Relaxed structures: P63/mmc K3P(0001) on P63/mmc MoTe2(0001)

3 cells of K3P(0001) on 7 of MoTe2(0001), with [1-100] along [5-4-10]; the film is strained by −4.0% and −4.0% in the plane and +1.7% along its normal. The learned potential PET-MAD placed the film on the substrate, for up to three pairs of terminations. DFT then relaxed up to 6 Å on each side of the interface, with the rest of the substrate held and the rest of the film rigid, and the same atoms of each slab alone.

The interface (45 K, 28 Mo, 15 P and 56 Te atoms), relaxed in r2SCAN+rVV10:
144
Lattice="-1.7729 9.2123 0 -7.0916 -6.1415 0 0 0 64.8" pbc="T T F"
Te -7.097 -2.047 6.573
Te -3.551 -2.047 6.573
Te -5.324 1.024 6.573
Te -1.778 1.024 6.573
Te -7.097 4.094 6.573
Te -3.551 4.094 6.573
Te -1.778 7.165 6.573
Mo -7.099 -4.094 8.362
Mo -5.326 -1.023 8.362
Mo -1.78 -1.023 8.362
Mo -7.099 2.048 8.362
Mo -3.553 2.048 8.362
Mo -5.326 5.119 8.362
Mo -1.78 5.119 8.362
Te -7.098 -2.047 10.156
Te -3.552 -2.047 10.156
Te -5.325 1.023 10.156
Te -1.779 1.023 10.156
Te -7.098 4.094 10.156
Te -3.552 4.094 10.156
Te -1.779 7.165 10.156
Te -7.092 -4.094 13.634
Te -5.319 -1.024 13.634
Te -1.773 -1.024 13.634
Te -7.092 2.047 13.634
Te -3.546 2.047 13.634
Te -5.319 5.118 13.634
Te -1.773 5.118 13.634
Mo -7.092 -2.047 15.429
Mo -3.546 -2.047 15.429
Mo -5.319 1.024 15.429
Mo -1.773 1.024 15.429
Mo -7.092 4.094 15.429
Mo -3.546 4.094 15.429
Mo -1.773 7.165 15.429
Te -7.092 -4.094 17.225
Te -5.319 -1.024 17.225
Te -1.773 -1.024 17.225
Te -7.092 2.047 17.225
Te -3.546 2.047 17.225
Te -5.319 5.118 17.225
Te -1.773 5.118 17.225
Te -7.092 -2.047 20.754
Te -3.546 -2.047 20.754
Te -5.319 1.024 20.754
Te -1.773 1.024 20.754
Te -7.092 4.094 20.754
Te -3.546 4.094 20.754
Te -1.773 7.165 20.754
Mo -7.092 -4.094 22.549
Mo -5.319 -1.024 22.549
Mo -1.773 -1.024 22.549
Mo -7.092 2.047 22.549
Mo -3.546 2.047 22.549
Mo -5.319 5.118 22.549
Mo -1.773 5.118 22.549
Te -7.092 -2.047 24.344
Te -3.546 -2.047 24.344
Te -5.319 1.024 24.344
Te -1.773 1.024 24.344
Te -7.092 4.094 24.344
Te -3.546 4.094 24.344
Te -1.773 7.165 24.344
Te -7.062 -4.081 27.82
Te -5.294 -1.016 27.817
Te -1.747 -1.01 27.819
Te -7.062 2.068 27.82
Te -3.509 2.057 27.819
Te -5.288 5.129 27.819
Te -1.74 5.134 27.821
Mo -7.063 -2.043 29.621
Mo -3.52 -2.038 29.613
Mo -5.288 1.032 29.609
Mo -1.736 1.034 29.621
Mo -7.065 4.114 29.621
Mo -3.514 4.104 29.613
Mo -1.745 7.184 29.613
Te -7.061 -4.082 31.425
Te -5.301 -1.004 31.399
Te -1.754 -1.009 31.398
Te -3.516 2.043 31.395
Te -7.046 2.069 31.394
Te -5.282 5.12 31.398
Te -1.736 5.141 31.394
K -3.913 -2.275 34.377
K -3.02 3.807 34.379
K -1.708 7.59 34.352
K -5.223 1.021 35.167
K -6.978 -4.126 35.269
P -7.669 -1.009 36.242
P -2.239 -0.12 36.246
P -5.709 4.162 36.252
K -3.43 6.132 37.279
K -4.891 -1.954 37.681
K -7.924 2.222 37.665
K -2.793 2.765 37.678
K -7.564 -1.038 39.536
K -2.245 -0.015 39.536
K -5.791 4.08 39.536
K -6.975 -4.109 41.231
P -4.612 -2.062 41.232
K -5.202 1.009 41.231
P -8.158 2.033 41.232
P -2.839 3.056 41.232
K -3.43 6.127 41.231
K -7.566 -1.038 42.927
K -2.247 -0.014 42.927
K -5.793 4.08 42.927
K -4.61 -2.06 44.604
K -8.156 2.034 44.604
K -2.837 3.058 44.604
K -6.972 -4.107 46.3
P -7.562 -1.035 46.302
P -2.244 -0.011 46.302
K -5.199 1.011 46.3
P -5.789 4.083 46.302
K -3.426 6.129 46.3
K -4.61 -2.061 47.996
K -8.155 2.034 47.996
K -2.837 3.057 47.996
K -7.564 -1.038 49.673
K -2.245 -0.015 49.673
K -5.791 4.08 49.673
K -6.975 -4.109 51.368
P -4.612 -2.062 51.369
K -5.202 1.009 51.368
P -8.158 2.033 51.369
P -2.839 3.056 51.369
K -3.43 6.127 51.368
K -7.566 -1.038 53.064
K -2.247 -0.014 53.064
K -5.793 4.08 53.064
K -4.61 -2.062 54.769
K -8.156 2.033 54.769
K -2.837 3.056 54.769
K -6.972 -4.115 56.488
P -7.558 -1.038 56.453
P -2.24 -0.015 56.453
K -5.199 1.003 56.488
P -5.785 4.08 56.453
K -3.426 6.121 56.488
K -4.613 -2.067 58.27
K -8.159 2.027 58.27
K -2.84 3.051 58.27

The strained slab of P63/mmc K3P(0001) alone (45 K and 15 P atoms), relaxed in r2SCAN+rVV10:
60
Lattice="-1.7729 9.2123 0 -7.0916 -6.1415 0 0 0 38.4" pbc="T T F"
K -4.048 -2.241 7.31
K -2.962 3.644 7.31
K -1.504 7.772 7.307
K -6.971 -4.112 8.443
K -5.195 1.01 8.508
P -7.646 -1.015 9.071
P -2.219 -0.105 9.073
P -5.724 4.144 9.074
K -3.423 6.127 10.035
K -7.962 2.209 10.65
K -4.856 -1.997 10.652
K -2.759 2.802 10.653
K -7.557 -1.041 12.418
K -2.239 -0.017 12.418
K -5.784 4.077 12.418
K -6.968 -4.111 14.113
P -4.606 -2.064 14.114
K -5.196 1.007 14.113
P -8.151 2.03 14.114
P -2.833 3.054 14.114
K -3.423 6.125 14.113
K -7.559 -1.041 15.809
K -2.24 -0.017 15.809
K -5.786 4.077 15.809
K -4.603 -2.063 17.486
K -8.149 2.032 17.486
K -2.83 3.055 17.486
K -6.965 -4.11 19.182
P -7.555 -1.038 19.184
P -2.237 -0.014 19.184
K -5.192 1.008 19.182
P -5.782 4.08 19.184
K -3.419 6.126 19.182
K -4.603 -2.063 20.878
K -8.148 2.031 20.878
K -2.83 3.055 20.878
K -7.557 -1.041 22.555
K -2.239 -0.017 22.555
K -5.784 4.077 22.555
K -6.968 -4.111 24.25
P -4.606 -2.064 24.251
K -5.196 1.007 24.25
P -8.151 2.03 24.251
P -2.833 3.054 24.251
K -3.423 6.125 24.25
K -7.559 -1.041 25.946
K -2.24 -0.017 25.946
K -5.786 4.077 25.946
K -4.603 -2.064 27.651
K -8.149 2.03 27.651
K -2.83 3.054 27.651
P -7.551 -1.041 29.335
P -2.233 -0.017 29.335
P -5.779 4.077 29.335
K -6.965 -4.118 29.369
K -5.192 1 29.369
K -3.419 6.118 29.369
K -4.606 -2.07 31.152
K -8.152 2.025 31.152
K -2.833 3.048 31.152
